Relaxed structures: amorphous SiO2/HfO2 with an oxide layer of 75% Li and 25% Bi

Each slab has the added oxide between SiO2 below and HfO2 above. Learned potentials melted, quenched and relaxed it. DFT then relaxed only its middle, for up to 12 steps.

A slab (Bi2Hf24Li6O102Si24), relaxed in r2SCAN:
158
Lattice="10.5 0 0 0 10.5 0 0 0 28" pbc="T T F"
O 3.771 7.743 5.236
O 9.585 5.311 5.339
O 9.933 0.17 5.514
O 9.465 2.635 5.462
O 1.26 6.575 5.513
O 5.697 9.625 5.516
O 1.648 9.165 5.614
O 7.476 1.032 5.877
Si 2.315 7.725 5.932
O 9.752 8.157 5.892
O 6.062 6.858 6.007
Si 5.131 8.196 6.023
Si 10.224 6.617 6.077
Si 9.016 1.282 6.23
O 4.958 1.707 6.213
Si 0.182 9.459 6.23
Si 6.038 0.501 6.339
Si 9.757 3.975 6.267
O 5.662 4.224 6.581
O 0.708 3.971 6.984
Si 4.71 3.021 7.151
O 3.136 3.356 7.179
Si 5.891 5.716 7.181
O 8.655 4.036 7.456
O 2.402 7.455 7.542
O 9.818 6.382 7.649
O 4.741 8.423 7.593
O 0.458 9.829 7.805
O 6.136 0.165 7.899
O 9.345 1.273 7.851
Si 1.774 3.389 8.05
O 4.539 5.926 8.072
O 7.151 5.95 8.17
Si 8.667 5.42 8.29
Si 3.788 7.325 8.349
O 1.317 1.88 8.48
Si 0.189 0.711 8.639
O 5.104 2.772 8.695
O 2.097 4.218 9.375
Si 6.236 10.242 9.466
Li 8.329 3.135 9.828
O 9.031 5.078 9.824
O 7.746 9.663 9.754
O 3.173 7.284 9.856
O 5.201 9.151 10.115
O 0.129 0.612 10.231
Si 5.426 2.569 10.258
O 5.99 1.058 10.364
O 9.068 7.52 10.688
O 6.615 3.52 10.778
Si 2.642 3.737 10.841
O 3.991 2.837 10.963
Si 8.201 8.828 11.081
Si 9.154 5.98 11.217
O 9.338 2.617 11.275
Si 0.207 1.809 11.389
O 1.496 2.775 11.417
Si 3.123 6.738 11.395
O 2.968 5.132 11.562
Si 5.276 8.622 11.697
O 0.079 5.633 11.911
O 4.598 7.148 11.902
O 6.882 8.37 11.885
O 9.069 9.722 12.092
O 8.001 5.617 12.26
O 1.921 7.356 12.334
Bi 7.681 3.524 12.712
O 0.411 0.945 12.764
O 4.585 9.564 12.771
Si 0.798 6.425 13.157
Si 9.645 0.114 13.306
O 6.026 1.598 13.286
Li 3.001 10.465 13.39
O 8.527 1.21 13.779
O 10.092 7.231 13.96
Si 7.034 0.689 14.19
O 1.593 5.555 14.249
O 7.136 9.576 14.298
O 6.306 7.095 14.536
O 3.349 1.378 14.599
O 9.931 9.712 14.572
O 6.524 3.962 14.691
Hf 8.229 7.81 14.784
Hf 4.916 2.533 14.874
Bi 4.959 8.715 15.056
O 2.343 9.539 15.052
O 4.097 4.388 15.153
O 6.513 1.214 15.633
Hf 5.976 5.489 15.821
Hf 0.713 8.758 15.805
Hf 2.667 5.526 15.988
O 8.049 6.035 16.049
O 4.16 6.827 16.183
Hf 2.657 0.705 16.412
O 9.133 8.256 16.501
O 1.032 6.856 16.566
O 1.275 2.086 16.691
O 4.462 2.069 16.808
O 6.304 8.765 16.845
Hf 9.713 6.25 17.261
O 1.074 9.905 17.317
O 4.163 10.107 17.352
Hf 6.227 0.597 17.604
O 5.478 4.799 17.643
O 8.168 0.047 17.713
Li 9.98 0.646 17.676
O 2.731 4.534 17.762
O 10.116 4.478 17.872
Hf 1.029 3.094 18.388
Hf 4.478 3.246 18.441
Hf 7.845 8.699 18.437
Hf 4.752 8.526 18.519
Li 4.038 5.897 18.606
O 6.197 2.172 18.831
Li 8.538 3.264 18.761
Li 1.47 8.618 18.78
O 9.972 2.012 18.94
O 2.824 2.104 18.937
O 6.318 7.277 18.917
O 9.493 7.34 18.865
O 3.072 7.47 18.899
O 6.196 9.861 19.153
O 1.067 3.324 20.575
O 4.572 3.324 20.569
O 8.071 3.325 20.572
O 1.072 8.575 20.585
O 4.574 8.576 20.585
O 8.075 8.578 20.587
O 1.071 0.797 20.772
O 4.571 0.796 20.772
O 8.071 0.797 20.779
O 1.073 6.049 20.773
O 4.573 6.05 20.768
O 8.072 6.052 20.774
Hf 2.821 1.914 21.055
Hf 6.321 1.912 21.057
Hf 9.82 1.915 21.061
Hf 2.823 7.166 21.066
Hf 6.322 7.167 21.065
Hf 9.823 7.168 21.067
Hf 1.071 4.578 22.159
Hf 4.571 4.576 22.154
Hf 8.07 4.576 22.157
Hf 1.071 9.831 22.168
Hf 4.571 9.831 22.169
Hf 8.072 9.829 22.172
O 2.822 3.285 22.524
O 6.32 3.283 22.526
O 9.818 3.284 22.532
O 2.821 8.537 22.539
O 6.323 8.535 22.541
O 9.824 8.537 22.542
O 2.821 0.481 22.59
O 6.318 0.478 22.593
O 9.822 0.48 22.594
O 2.823 5.725 22.587
O 6.319 5.724 22.586
O 9.821 5.725 22.587

A slab (Bi2Hf24Li6O102Si24), relaxed in r2SCAN:
158
Lattice="10.5 0 0 0 10.5 0 0 0 28" pbc="T T F"
O 0.125 0.099 5.229
O 0.422 7.996 5.286
O 2.744 9.601 5.436
O 8.546 9.056 5.532
O 8.246 1.367 5.653
Si 1.164 9.407 5.694
O 7.656 3.997 5.837
O 8.871 6.288 5.796
Si 9.131 0.048 5.935
Si 9.46 7.758 6.016
O 4.395 0.877 6.385
O 6.388 6.367 6.373
O 4.925 8.612 6.45
Si 7.792 2.586 6.643
Si 7.702 5.45 6.572
Si 3.871 9.848 6.62
O 3.899 6.18 7.093
Si 5.206 7.167 7.133
O 3.931 3.467 7.197
O 6.352 2.299 7.296
O 1.158 9.436 7.306
Si 4.771 2.083 7.429
O 9.299 10.493 7.565
O 9.624 7.905 7.652
O 8.867 2.793 7.854
Si 3.706 4.853 8.029
Si 10.282 9.322 8.112
O 7.91 5.144 8.177
O 3.472 9.816 8.208
O 2.251 5.004 8.727
O 5.641 7.363 8.698
O 4.45 1.598 8.942
Si 8.786 3.986 8.965
O 10.291 4.501 9.023
O 4.743 5.042 9.298
Si 3.749 0.253 9.482
O 10.478 9.238 9.701
Si 1.156 4.666 9.825
Si 4.941 6.572 10
O 2.376 0.785 10.138
Li 9.931 7.257 10.056
O 8.164 3.478 10.313
O 3.602 7.207 10.56
O 4.659 9.994 10.568
O 1.599 3.347 10.654
O 0.812 5.964 10.732
O 0.02 1.227 10.906
Si 1.534 1.796 11.084
Si 10.337 10.09 11.131
O 6.384 1.335 11.22
Li 8.418 1.589 11.337
O 5.965 6.319 11.29
Bi 6.275 3.473 11.469
O 8.8 10.001 11.544
Si 5.582 0.088 11.813
O 9.604 7.286 12.053
O 0.885 9.549 12.179
Si 0.367 6.289 12.289
Bi 3.026 8.439 12.434
O 6.435 9.415 12.468
O 2.067 1.621 12.604
O 7.816 2.847 12.755
O 4.433 0.498 12.931
O 4.287 3.118 12.873
O 0.044 4.87 12.987
Si 5.856 6.402 12.97
O 1.688 6.875 12.98
Hf 8.242 8.62 12.951
Si 3.518 1.778 13.326
O 4.449 7.059 13.438
O 7.165 7.108 13.544
O 5.897 4.897 13.586
Li 2.96 5.761 13.693
Li 1.032 10.039 13.971
Si 8.085 2.732 14.32
O 8.992 1.395 14.526
Si 0.002 4.351 14.541
O 9.003 9.307 14.635
O 2.39 8.995 14.75
O 0.902 3.037 14.79
O 3.417 2.065 14.921
Hf 4.78 3.767 14.903
O 8.954 3.994 14.852
O 6.721 2.558 15.177
O 3.531 5.202 15.345
Li 4.183 7.304 15.382
Si 9.298 0.152 15.508
O 0.566 5.544 15.467
O 0.425 0.21 15.817
Hf 1.621 2.038 16.357
Hf 1.933 9.156 16.632
O 5.378 7.926 16.731
O 8.319 0.215 16.804
O 5.201 3.458 16.853
Hf 1.895 5.548 16.937
O 2.85 7.321 16.92
O 2.805 0.444 17.023
O 5.766 0.338 17.082
O 2.523 3.665 17.172
O 7.883 7.008 17.173
Hf 6.773 2.127 17.334
O 7.771 4.174 17.266
O 0.278 8.358 17.444
Hf 6.822 9.098 17.439
O 0.111 2.528 17.566
Si 7.223 5.629 17.809
O 0.184 5.507 18.183
O 5.702 5.694 18.315
Hf 4.326 7.424 18.431
Hf 4.261 0.36 18.541
Hf 4.106 3.69 18.535
Hf 9.472 3.776 18.511
Hf 9.531 7.332 18.49
Li 9.177 0.366 18.706
O 3.025 9.081 18.83
O 5.506 2.109 18.87
O 8.218 2.155 18.883
O 3.125 5.587 18.868
O 8.321 8.956 18.922
O 3.019 2.032 19.044
O 5.583 9.078 18.965
O 8.269 5.604 19.098
O 4.207 0.317 20.626
O 9.459 0.319 20.638
O 4.207 3.824 20.631
O 9.458 3.821 20.639
O 4.206 7.317 20.628
O 9.459 7.316 20.638
O 1.68 0.317 20.824
O 6.931 0.319 20.828
O 1.677 3.821 20.818
O 6.932 3.819 20.828
O 1.677 7.315 20.824
O 6.931 7.319 20.83
Hf 2.796 2.07 21.106
Hf 8.049 2.068 21.118
Hf 2.797 5.569 21.11
Hf 8.049 5.571 21.122
Hf 2.795 9.066 21.108
Hf 8.047 9.069 21.12
Hf 0.214 0.317 22.219
Hf 5.457 0.317 22.212
Hf 0.215 3.818 22.219
Hf 5.461 3.819 22.215
Hf 0.212 7.316 22.222
Hf 5.456 7.318 22.216
O 1.361 2.071 22.635
O 4.164 2.07 22.58
O 6.605 2.068 22.639
O 9.418 2.068 22.593
O 1.361 5.564 22.642
O 4.163 5.577 22.589
O 6.604 5.567 22.644
O 9.416 5.574 22.598
O 1.362 9.065 22.641
O 4.164 9.07 22.581
O 6.605 9.069 22.644
O 9.42 9.07 22.591

A slab (Bi2Hf24Li6O102Si24), relaxed in r2SCAN:
158
Lattice="10.5 0 0 0 10.5 0 0 0 28" pbc="T T F"
O 7.008 1.477 5.364
O 7.602 4.289 5.397
O 7.91 9.407 5.449
O 3.692 1.853 5.564
O 8.846 6.849 5.622
O 3.615 4.779 5.665
O 2.352 7.379 5.74
O 5.194 10.15 5.768
O 0.074 8.82 5.973
Si 6.789 10.482 6.008
Si 7.038 2.917 6.134
O 2.514 9.981 6.066
Si 9.007 8.393 6.175
Si 3.836 0.393 6.318
Si 3.943 3.288 6.319
Si 7.943 5.652 6.269
Si 2.973 6.073 6.487
Si 1.629 8.667 6.46
O 6.534 6.389 6.582
O 5.534 3.272 6.675
O 1.665 5.462 7.238
O 8.116 2.613 7.3
O 2.869 3.189 7.548
O 4.109 6.675 7.493
O 8.678 5.124 7.633
O 6.96 10.434 7.629
O 8.649 8.45 7.774
O 3.984 0.674 7.924
O 0.127 3.354 7.852
Si 5.672 6.67 7.913
Si 1.584 4.051 8.016
Si 9.042 3.619 8.148
O 1.655 8.47 8.087
Si 7.398 9.168 8.549
O 6.181 8.06 8.609
O 5.913 5.393 8.881
O 1.96 0.293 9.413
Si 3.568 0.635 9.476
Si 1.325 9.29 9.467
O 1.812 4.273 9.612
O 8.799 3.503 9.723
O 10.272 9.409 9.809
O 4.1 2.031 10.029
O 7.719 9.537 10.068
Li 2.59 6.602 10.364
Si 5.524 5.688 10.457
O 4.116 9.993 10.554
O 4.396 6.776 10.652
O 2.063 8.463 10.684
Si 9.098 9.314 10.938
O 5.139 4.255 11.049
Li 5.682 8.459 10.957
O 6.875 6.321 11.118
Si 1.652 4.101 11.245
Si 9.173 3.704 11.284
Si 4.37 2.888 11.375
O 0.242 3.248 11.526
O 9.097 7.797 11.528
O 9.197 5.28 11.681
Si 3.013 9.42 11.688
O 1.738 5.597 11.779
O 2.858 3.205 11.891
Si 8.177 6.534 12.022
O 9.298 10.433 12.05
O 8.062 2.873 12.087
O 5.396 2.133 12.366
O 2.074 10.485 12.396
Li 0.47 1.149 12.48
Li 0.25 6.284 12.575
O 6.383 8.888 12.682
O 3.76 8.497 12.819
Li 3.283 6.274 12.88
Si 6.777 2.668 13.106
O 7.979 6.585 13.59
Si 5.24 8.539 13.712
O 6.444 4.101 13.754
Bi 8.507 10.437 14.098
O 10.167 1.25 14.25
O 7.18 1.561 14.186
O 0.166 6.069 14.405
O 5.288 7.039 14.411
O 2.761 5.861 14.562
O 1.176 3.596 14.816
Bi 2.04 9.794 14.826
Hf 6.701 5.686 14.883
O 5.022 9.599 14.927
Si 1.418 5.176 15.024
O 0.182 8.847 15.276
Hf 10.479 2.417 15.915
Li 3.831 6.549 15.894
Hf 9.941 6.941 16.07
O 8.186 5.993 16.192
O 1.261 0.612 16.382
O 9.006 3.62 16.353
O 6.136 4.58 16.546
O 2.994 8.533 16.482
O 8.606 8.508 16.609
O 9.086 0.92 16.747
O 3.508 4.486 16.749
O 1.005 5.48 16.667
O 3.976 1.176 16.779
Hf 4.85 9.588 16.937
Hf 4.792 3.03 17.087
Hf 10.188 9.776 17.209
O 5.712 7.821 17.396
O 1.17 2.775 17.731
O 0.383 7.786 17.696
Hf 7.875 4.449 17.757
O 6.491 10.256 17.816
O 6.467 2.693 18.08
Hf 2.342 1.129 18.175
Hf 2.193 4.576 18.157
Hf 7.47 8.157 18.22
Hf 7.815 1.214 18.322
Hf 2.202 8.214 18.344
O 1.102 10.046 18.628
O 3.567 2.906 18.747
O 8.407 6.35 18.672
O 3.035 6.405 18.706
O 3.628 9.837 18.69
O 8.863 2.914 18.822
O 8.816 9.834 18.808
O 7.545 1.134 20.402
O 2.295 1.151 20.403
O 2.296 4.645 20.396
O 7.545 4.635 20.397
O 7.545 8.138 20.401
O 2.295 8.154 20.4
O 4.825 1.143 20.596
O 10.075 1.145 20.598
O 4.824 4.642 20.592
O 10.074 4.642 20.598
O 4.824 8.146 20.594
O 10.072 8.147 20.6
Hf 3.709 2.893 20.881
Hf 8.96 2.892 20.884
Hf 3.712 6.394 20.878
Hf 8.962 6.391 20.883
Hf 3.708 9.895 20.885
Hf 8.958 9.894 20.887
Hf 1.045 1.147 21.99
Hf 6.294 1.137 21.987
Hf 1.05 4.645 21.985
Hf 6.297 4.637 21.982
Hf 1.047 8.148 21.987
Hf 6.295 8.138 21.985
O 2.343 2.9 22.358
O 5.148 2.891 22.409
O 7.589 2.886 22.355
O 10.399 2.897 22.414
O 2.346 6.397 22.351
O 5.152 6.391 22.406
O 7.594 6.382 22.355
O 10.405 6.397 22.409
O 2.34 9.899 22.36
O 5.147 9.89 22.413
O 7.589 9.883 22.361
O 10.398 9.899 22.416

A slab (Bi2Hf24Li6O102Si24), relaxed in r2SCAN:
158
Lattice="10.5 0 0 0 10.5 0 0 0 28" pbc="T T F"
O 0.666 5.363 5.281
O 9.705 2.914 5.363
O 4.953 0.424 5.721
O 2.442 7.147 5.65
O 10.183 0.298 5.79
O 7.594 1.298 5.801
O 0.193 8.203 5.887
O 2.316 9.972 5.888
Si 9.18 1.547 6.139
Si 10.303 4.247 6.096
O 4.221 5.457 6.129
Si 0.956 6.766 6.104
O 5.508 2.968 6.257
O 4.506 8.368 6.349
Si 6.073 1.426 6.403
O 6.653 5.391 6.394
Si 0.749 9.684 6.353
Si 3.874 9.891 6.424
O 9.153 5.271 6.555
Si 3.725 6.947 6.586
Si 5.353 4.503 6.774
O 0.578 3.699 7.418
Si 7.882 5.614 7.4
O 9.308 1.839 7.738
O 0.909 6.389 7.703
O 6.154 0.969 7.969
O 0.769 9.697 7.986
O 3.804 10.355 7.988
O 7.91 7.113 8.05
O 3.369 6.848 8.183
O 5.13 4.514 8.395
Si 10.492 2.656 8.513
O 7.689 4.542 8.621
Si 4.909 0.551 8.938
O 1.204 1.643 8.891
Si 2.011 6.292 8.889
Li 8.24 0.637 9.114
Si 0.884 0.094 9.296
Si 6.314 4.735 9.539
O 2.239 4.849 9.636
Si 7.674 7.233 9.659
O 4.261 1.757 9.793
O 9.901 3.399 9.787
O 9.921 0.104 10.029
O 6.367 6.318 9.993
O 1.555 7.287 10.094
O 7.532 8.756 10.077
O 5.424 10.054 10.082
O 2.056 10.017 10.196
O 9.003 6.682 10.404
O 6.296 3.808 10.815
O 7.755 0.597 10.966
Si 6.727 9.828 11.028
Si 2.429 4.476 11.232
Si 4.139 1.903 11.426
Si 10.044 3.446 11.403
Si 9.429 0.438 11.638
O 3.572 3.422 11.59
Si 1.702 7.203 11.711
O 1.084 3.731 11.762
Si 2.03 10.171 11.814
Si 9.273 6.294 11.945
O 9.447 2.075 11.955
O 9.179 4.669 11.998
O 2.644 5.901 12.007
O 3.167 0.772 12.115
O 0.602 0.281 12.21
O 5.458 1.674 12.299
O 2.257 8.613 12.32
O 0.241 6.872 12.363
O 6.348 9.288 12.471
Bi 6.856 3.109 12.773
O 8.966 9.903 12.805
O 8.18 6.842 12.967
Hf 7.806 8.564 13.865
Li 4.956 9.259 13.853
Li 0.115 9.527 13.971
O 5.57 3.98 14.204
Bi 1.306 2.111 14.441
O 9.845 3.024 14.528
O 1.642 10.428 14.654
O 6.16 8.09 14.812
O 2.912 4.25 14.88
O 9.43 8.471 15.081
Li 10.334 6.756 15.269
O 1.69 7.483 15.321
Si 4.451 3.963 15.364
Li 6.808 6.207 15.497
O 4.326 9.806 15.56
Hf 2.527 5.91 16.1
Hf 2.447 9.318 16.095
O 4.659 5.372 16.23
O 8.296 5.162 16.283
O 0.755 2.035 16.437
O 4.523 2.711 16.396
Hf 9.429 3.533 16.391
O 0.738 4.949 16.48
O 7.484 10.127 16.503
Hf 5.754 8.914 16.733
O 7.812 2.441 16.77
O 7.542 7.61 16.804
O 3.78 7.663 16.988
Hf 9.168 9.045 17.072
O 0.642 9.58 17.128
Li 6.418 3.64 17.326
O 2.724 0.228 17.723
O 5.534 0.094 17.964
Hf 0.752 0.969 18.116
Hf 7.397 1.046 18.063
Hf 4.16 1.608 18.084
O 2.653 5.586 18.158
Hf 8.013 6.225 18.168
O 9.275 0.26 18.277
Hf 4.647 6.251 18.263
O 6.277 5.189 18.36
O 10.114 2.784 18.472
Hf 0.915 4.532 18.497
O 9.622 5.184 18.61
O 5.97 2.468 18.726
O 2.394 2.711 18.697
O 5.827 7.854 18.654
O 9.335 7.854 18.657
O 0.762 1.319 20.311
O 4.265 1.317 20.307
O 7.764 1.321 20.306
O 0.771 6.57 20.293
O 4.265 6.568 20.304
O 7.764 6.57 20.297
O 0.77 3.844 20.496
O 4.268 3.844 20.497
O 7.768 3.848 20.494
O 0.769 9.099 20.49
O 4.27 9.095 20.503
O 7.766 9.098 20.497
Hf 2.519 2.729 20.79
Hf 6.018 2.731 20.786
Hf 9.517 2.733 20.791
Hf 2.517 7.981 20.782
Hf 6.018 7.982 20.787
Hf 9.518 7.985 20.776
Hf 0.767 0.064 21.891
Hf 4.269 0.067 21.892
Hf 7.768 0.069 21.89
Hf 0.771 5.321 21.88
Hf 4.269 5.315 21.887
Hf 7.769 5.32 21.882
O 9.519 6.616 22.247
O 2.517 1.361 22.266
O 6.016 1.362 22.261
O 9.511 1.365 22.268
O 2.52 4.171 22.312
O 6.019 4.169 22.31
O 9.52 4.176 22.31
O 2.512 6.613 22.257
O 6.021 6.61 22.259
O 2.514 9.419 22.311
O 6.02 9.419 22.318
O 9.52 9.421 22.308

A slab (Bi2Hf24Li6O102Si24), relaxed in r2SCAN:
158
Lattice="10.5 0 0 0 10.5 0 0 0 28" pbc="T T F"
O 9.567 7.525 5.199
O 6.724 8.22 5.178
O 1.742 6.793 5.655
O 4.538 7.1 5.699
Si 8.147 7.855 5.967
Si 5.357 8.448 6.116
Si 0.199 6.823 6.177
O 7.968 3.675 6.348
O 10.166 5.298 6.427
Si 3.17 6.574 6.427
O 4.016 9.436 6.458
O 6.979 1.038 6.64
O 5.403 3.307 6.628
O 3.407 5.007 6.679
O 8.493 9.266 6.749
O 7.877 6.436 6.812
Si 6.842 2.643 6.976
Si 8.683 5.002 7.033
O 6.141 8.973 7.473
Si 7.304 10.127 7.461
Si 4.506 4.257 7.594
O 0.11 7.643 7.579
O 3.148 7.397 7.832
Si 3.329 9.028 7.907
O 1.824 9.548 8.156
O 5.345 5.358 8.508
O 6.963 2.756 8.586
O 3.683 3.305 8.605
O 8.854 4.557 8.607
Si 0.592 8.653 8.743
O 7.638 0.006 8.987
O 9.391 1.949 9.233
O 4.172 9.455 9.222
O 10.077 9.801 9.226
Si 8.383 3.185 9.292
O 6.218 7.575 9.477
Li 6.116 1.141 9.926
Si 5.663 6.115 9.876
Si 9.204 0.464 10.034
O 0.994 7.698 9.984
Si 3.647 3.086 10.229
Si 5.098 8.535 10.179
O 2.24 2.298 10.443
O 4.991 2.412 10.748
O 4.267 7.053 10.668
O 8.196 3.595 10.826
O 3.47 4.613 10.876
O 6.301 5.42 11.103
O 5.959 9.436 11.143
O 0.127 0.821 11.2
O 9.889 5.86 11.191
O 8.057 0.404 11.37
Si 0.539 6.98 11.352
Si 1.06 2.13 11.54
Li 6.288 3.61 11.482
O 0.171 3.474 11.636
Si 9.356 4.385 11.716
Si 3.455 5.947 11.774
O 1.912 6.4 12.008
Li 1.38 9.812 12.053
O 0.004 8.213 12.29
O 3.223 9.491 12.3
Si 7.031 9.967 12.29
Li 6.252 6.569 12.628
O 7.911 8.707 12.83
O 1.89 2.078 12.955
O 8.543 4.521 13.048
O 4.295 5.934 13.117
O 5.719 10.294 13.33
Si 9.394 8.449 13.496
Si 4.044 9.857 13.586
O 4.365 3.178 13.929
Si 2.981 2.295 14.136
O 7.856 0.677 14.327
O 6.675 6.234 14.341
O 9.972 9.704 14.317
O 3.615 0.785 14.352
O 9.382 7.169 14.432
Hf 5.253 4.947 14.832
Hf 8.47 5.426 14.801
O 3.95 8.837 14.847
O 10.458 4.696 14.93
Si 9.231 0.426 15.142
Bi 5.932 1.469 15.064
O 10.239 1.669 15.093
O 6.993 3.747 15.243
Bi 1.748 6.242 15.22
O 2.281 2.832 15.498
O 3.506 5.199 15.737
Hf 0.176 3.204 16.226
O 8.928 10.469 16.697
O 5.219 0.092 16.803
Hf 3.503 9.223 16.786
O 8.553 5.344 16.864
O 5.727 5.38 16.862
O 2.187 7.567 16.924
O 5.106 2.857 16.96
O 1.388 5.046 16.994
O 1.852 10.341 16.959
O 8.986 2.705 17.321
Hf 3.154 3.744 17.364
Hf 7.111 3.832 17.36
Li 0.107 9.358 17.418
O 1.324 2.72 17.824
Li 6.407 9.076 17.752
O 4.647 8.053 17.882
O 10.376 7.634 18.282
O 7.176 7.53 18.407
Hf 8.604 0.987 18.481
Hf 5.209 1.237 18.526
Hf 1.469 6.386 18.531
Hf 5.478 6.448 18.517
Hf 1.861 0.966 18.59
Hf 8.81 6.442 18.564
O 6.947 2.291 18.662
O 3.514 2.326 18.801
O 3.451 5.263 18.817
O 10.467 0.161 19.002
O 3.564 10.29 18.977
O 6.99 10.352 18.999
O 7.07 5.011 19.055
O 10.46 5.173 19.103
O 1.749 1.04 20.672
O 5.261 1.041 20.669
O 8.754 1.046 20.669
O 1.758 6.289 20.664
O 5.253 6.291 20.666
O 8.753 6.294 20.663
O 1.755 3.76 20.86
O 5.254 3.762 20.856
O 8.754 3.767 20.864
O 1.752 9.012 20.861
O 5.254 9.013 20.865
O 8.753 9.017 20.86
Hf 0.005 4.878 21.147
Hf 3.504 4.878 21.147
Hf 7.003 4.88 21.146
Hf 0.003 10.132 21.153
Hf 3.503 10.126 21.152
Hf 7.004 10.132 21.154
Hf 1.752 7.539 22.25
Hf 8.752 7.544 22.248
Hf 1.753 2.293 22.255
Hf 5.255 2.294 22.251
Hf 8.754 2.294 22.255
Hf 5.253 7.541 22.253
O 0.001 0.998 22.63
O 3.506 0.997 22.621
O 7.008 0.999 22.629
O 0.006 6.248 22.618
O 3.504 6.245 22.622
O 7.003 6.248 22.621
O 0.005 3.441 22.678
O 3.505 3.439 22.677
O 7.001 3.442 22.675
O 0.002 8.689 22.677
O 3.5 8.688 22.68
O 7.004 8.69 22.678

A slab (Bi2Hf24Li6O102Si24), relaxed in r2SCAN:
158
Lattice="10.5 0 0 0 10.5 0 0 0 28" pbc="T T F"
O 8.241 4.316 5.209
O 5.349 4.508 5.341
O 0.232 5.026 5.328
O 10.277 2.437 5.73
O 2.716 5.594 5.742
O 0.695 7.567 5.798
Si 9.689 3.949 5.914
Si 6.854 4.629 6.024
O 0.072 10.287 5.977
Si 1.188 6.043 6.146
O 8.18 1.117 6.171
O 2.595 9.152 6.157
Si 3.985 4.705 6.267
O 5.634 1.477 6.39
Si 9.772 1.103 6.529
O 3.477 3.138 6.505
O 6.851 6.189 6.533
Si 0.996 9.025 6.465
O 5.046 8.304 6.97
Si 7.044 1.832 7.085
Si 4.295 1.884 7.203
O 6.988 3.467 7.175
Si 3.743 9.258 7.307
O 3.729 0.395 7.52
O 9.613 4.097 7.542
O 4.532 5.652 7.517
Si 5.669 6.847 7.473
O 0.929 5.877 7.757
O 0.747 9.041 8.076
O 9.845 1.242 8.18
O 7.288 1.22 8.582
O 4.702 2.615 8.587
Si 10.188 5.199 8.58
O 3.22 8.6 8.7
O 8.946 6.193 8.864
O 6.398 7.083 8.898
Si 8.67 0.782 9.301
Si 1.781 9.1 9.312
Li 0.05 2.495 9.398
O 1.814 0.192 9.645
O 0.436 4.379 9.768
Si 7.639 6.533 9.797
O 8.633 9.887 9.942
Si 4.302 2.798 10.159
O 3.155 3.975 10.251
O 9.022 2.008 10.364
O 7.122 5.122 10.371
O 1.427 8.326 10.678
O 3.689 1.47 10.922
Si 1.635 3.979 10.852
Si 2.142 0.961 11.013
O 1.293 2.358 10.957
O 5.636 3.092 11.01
O 8.019 7.518 11.021
Li 7.253 9.815 11.245
Si 6.66 4.211 11.599
Si 8.69 2.049 11.957
O 7.974 3.498 12.213
O 1.401 4.817 12.16
Si 1.138 8.853 12.214
O 1.681 10.465 12.226
O 10.013 8.77 12.447
O 5.688 9.771 12.415
O 7.716 0.885 12.461
Si 8.81 7.626 12.468
O 5.902 4.987 12.75
Li 5.873 1.023 12.871
O 9.982 1.931 12.902
O 9.366 6.224 12.929
O 5.059 7.379 13.27
O 1.936 8.021 13.322
O 7.631 8.192 13.483
Si 5.997 8.695 13.506
Bi 10.479 4.521 13.719
Si 5.161 5.887 13.862
Li 1.081 1.775 14.066
O 3.656 5.303 14.152
Bi 8.906 0.576 14.501
O 1.924 3.341 14.519
O 4.546 2.801 14.814
Si 3.346 3.889 14.958
O 5.902 9.137 15.077
O 7.138 1.456 15.245
O 5.956 5.883 15.247
O 0.654 5.924 15.278
Hf 1.906 7.545 15.274
O 10.21 2.065 15.361
Li 7.282 7.376 15.502
O 0.784 9.127 15.53
Hf 5.688 2.072 16.317
O 3.634 7.718 16.328
O 3.472 4.37 16.562
O 4.399 0.543 16.85
O 9.012 4.075 16.934
O 8.937 7.469 16.874
Hf 5.059 9.065 16.926
O 6.12 3.917 17.034
O 9.506 0.416 17.141
Hf 10.418 2.45 17.246
Hf 5.189 5.667 17.21
Hf 10.25 5.805 17.202
O 6.165 7.412 17.227
Hf 0.038 9.065 17.37
O 1.109 7.271 17.459
O 1.815 2 17.708
O 0.894 4.311 17.936
O 6.83 1.935 18.146
O 6.802 9.519 18.077
Hf 7.68 3.878 18.443
O 1.493 9.806 18.373
Hf 3.047 0.523 18.481
Hf 2.766 3.871 18.463
Hf 7.735 7.479 18.528
Hf 8.062 0.434 18.555
O 6.695 5.638 18.709
Li 2.559 7.881 18.708
O 3.9 5.545 18.835
O 4.096 9.273 18.845
O 3.994 2.32 18.999
O 9.245 2.308 18.964
O 9.211 5.864 18.964
O 9.185 9.1 19.014
O 2.786 0.49 20.61
O 8.036 0.492 20.612
O 2.788 3.996 20.611
O 8.038 3.989 20.612
O 2.787 7.491 20.611
O 8.037 7.493 20.611
O 0.064 0.489 20.808
O 5.317 0.492 20.808
O 0.068 3.991 20.807
O 5.316 3.991 20.809
O 0.066 7.487 20.808
O 5.316 7.493 20.806
Hf 4.204 2.24 21.092
Hf 9.453 2.241 21.094
Hf 4.202 5.742 21.094
Hf 9.453 5.738 21.094
Hf 4.202 9.242 21.093
Hf 9.451 9.238 21.093
Hf 1.539 0.489 22.195
Hf 6.79 0.491 22.199
Hf 1.54 3.99 22.197
Hf 6.79 3.99 22.198
Hf 1.54 7.488 22.197
Hf 6.788 7.491 22.196
O 0.395 2.241 22.62
O 2.836 2.242 22.563
O 5.644 2.24 22.623
O 8.087 2.244 22.569
O 0.393 5.739 22.624
O 2.836 5.744 22.57
O 5.643 5.742 22.621
O 8.084 5.742 22.566
O 0.395 9.239 22.618
O 2.837 9.241 22.568
O 5.645 9.243 22.62
O 8.088 9.241 22.57
